Relaxed surfaces of Mg3Te2S (P3m1)

Miller indices refer to the conventional cell with roughly a = 4.4 Å, c = 10.8 Å. A slab's termination, or an adsorbate's site, needn't be the most stable one. Unless it was free, the lattice is the bulk crystal's, which may come from another functional.

A (11-20) slab (15 Mg, 5 S and 10 Te atoms), relaxed in r2SCAN+rVV10:
30
Lattice="7.5441 0 0 0 10.7581 0 0 0 23.0312" pbc="T T F"
Te 3.834 7.871 6.744
Te 6.359 1.077 6.786
Mg 4.089 10.508 7.433
Mg 1.459 6.842 7.523
S 1.13 4.512 7.556
Mg 6.506 3.562 7.897
Mg 7.452 0.163 9.155
Mg 4.883 7.005 9.168
Te 2.518 1.045 9.26
Te 7.404 8.14 9.295
Mg 2.459 3.848 9.465
S 4.913 4.557 9.477
Mg 3.731 0.028 11.516
Te 6.289 1.139 11.516
Mg 6.222 3.95 11.516
S 1.159 4.557 11.516
Mg 1.116 7.025 11.516
Te 3.704 7.994 11.516
Mg 2.459 3.848 13.566
S 4.913 4.557 13.554
Te 7.404 8.14 13.736
Te 2.518 1.045 13.771
Mg 7.452 0.163 13.876
Mg 4.883 7.005 13.863
Mg 6.506 3.562 15.134
S 1.13 4.512 15.475
Mg 1.459 6.842 15.509
Mg 4.089 10.508 15.598
Te 6.359 1.077 16.245
Te 3.834 7.871 16.287

A (01-14) slab (15 Mg, 5 S and 10 Te atoms), relaxed in r2SCAN+rVV10 with the first 6 atoms held:
30
Lattice="4.3556 0 0 0 18.5308 0 0 0 23.5146" pbc="T T F"
Mg 2.178 9.404 11.54
Te 0 4.719 11.614
Mg 2.178 3.074 11.754
S 0 10.784 11.77
Te 0 16.921 11.826
Mg 2.178 15.271 11.975
Te 0 17.035 7.006
Te 0 10.733 7.149
S 0 5.065 7.586
Mg 2.178 9.343 7.81
Mg 2.178 15.655 7.753
Mg 2.178 4.034 7.967
Te 2.178 1.639 9.381
Mg 0 18.438 9.389
Mg 0 6.542 9.49
Mg 0 12.029 9.631
S 2.178 7.802 9.66
Te 2.178 13.71 9.658
Mg 0 12.38 13.74
S 2.178 13.665 13.782
Te 2.178 7.883 13.865
Mg 0 6.189 14.026
Te 2.178 1.455 14.104
Mg 0 18.24 14.283
Mg 2.178 15.411 15.49
Mg 2.178 9.886 15.719
Mg 2.178 3.553 15.849
S 0 16.423 15.882
Te 0 11.328 16.33
Te 0 4.976 16.515

A (01-13) slab (15 Mg, 5 S and 10 Te atoms), relaxed in r2SCAN+rVV10 with the first 10 atoms held:
30
Lattice="4.3556 0 0 -2.1778 15.6138 0 0 0 26.4829" pbc="T T F"
Mg 0 6.301 11.104
S 2.178 7.635 11.526
Mg 0 12.048 12.358
Te 2.178 13.703 12.442
Mg 2.178 2.737 13.028
Te 0 4.385 13.119
Mg 2.178 9.034 13.703
S 0 10.368 14.125
Te 2.178 0.823 15.041
Mg 2.178 14.782 14.957
Te 2.178 8.263 6.923
Mg 0 6.849 7.439
Te 2.178 14.418 7.61
Mg 0 12.961 8.188
S 0 4.989 8.989
Mg 2.178 3.887 9.444
Mg 2.178 9.166 9.609
Te 0 10.804 9.844
Mg 2.178 15.378 10.214
Te 2.178 1.461 10.499
Te 2.178 7.077 15.699
Mg 0 5.324 15.89
Mg 0 11.653 16.363
S 2.178 12.914 16.486
Mg 2.178 1.943 17.712
Mg 2.178 8.781 17.848
Te 0 3.608 17.967
Mg 2.178 14.497 18.405
Te 0 10.122 18.668
S 0 15.386 18.88

A (10-10) slab (24 Mg, 8 S and 16 Te atoms), relaxed in r2SCAN+rVV10 with the first 20 atoms held:
48
Lattice="8.7112 0 0 0 10.7581 0 0 0 29.4082" pbc="T T F"
S 2.178 4.468 12.189
S 6.533 4.468 12.189
Mg 2.178 6.906 12.189
Mg 6.533 6.906 12.189
Mg 0 0.005 13.447
Mg 4.356 0.005 13.447
Te 0 7.985 13.447
Te 4.356 7.985 13.447
Te 2.178 1.074 14.704
Te 6.533 1.074 14.704
Mg 2.178 3.854 14.704
Mg 6.533 3.854 14.704
S 0 4.468 15.961
S 4.356 4.468 15.961
Mg 0 6.906 15.961
Mg 4.356 6.906 15.961
Mg 2.178 0.005 17.219
Mg 6.533 0.005 17.219
Te 2.178 7.985 17.219
Te 6.533 7.985 17.219
Te 2.178 1.009 6.718
Mg 2.178 3.345 7.979
S 0.079 4.337 8.708
S 4.277 4.337 8.708
Mg 0.082 6.635 8.794
Mg 4.274 6.635 8.794
Mg 2.178 0.126 9.177
Te 6.533 7.99 9.492
Te 2.178 8.101 9.617
Mg 6.533 10.726 9.884
Te 0.091 0.984 10.884
Te 4.264 0.984 10.884
Mg 4.361 3.782 11.043
Mg 8.706 3.782 11.043
Mg 0.113 3.895 18.335
Mg 4.243 3.895 18.335
Te 0 0.965 18.733
Te 4.355 0.965 18.733
S 6.533 4.404 19.242
S 2.178 4.429 19.386
Mg 2.178 6.807 19.813
Mg 6.533 6.833 19.88
Mg 6.533 2.255 20.275
Mg 4.769 10.114 21.047
Mg 8.297 10.114 21.047
Te 0.024 7.525 21.369
Te 4.332 7.525 21.369
Te 6.533 0.819 22.544
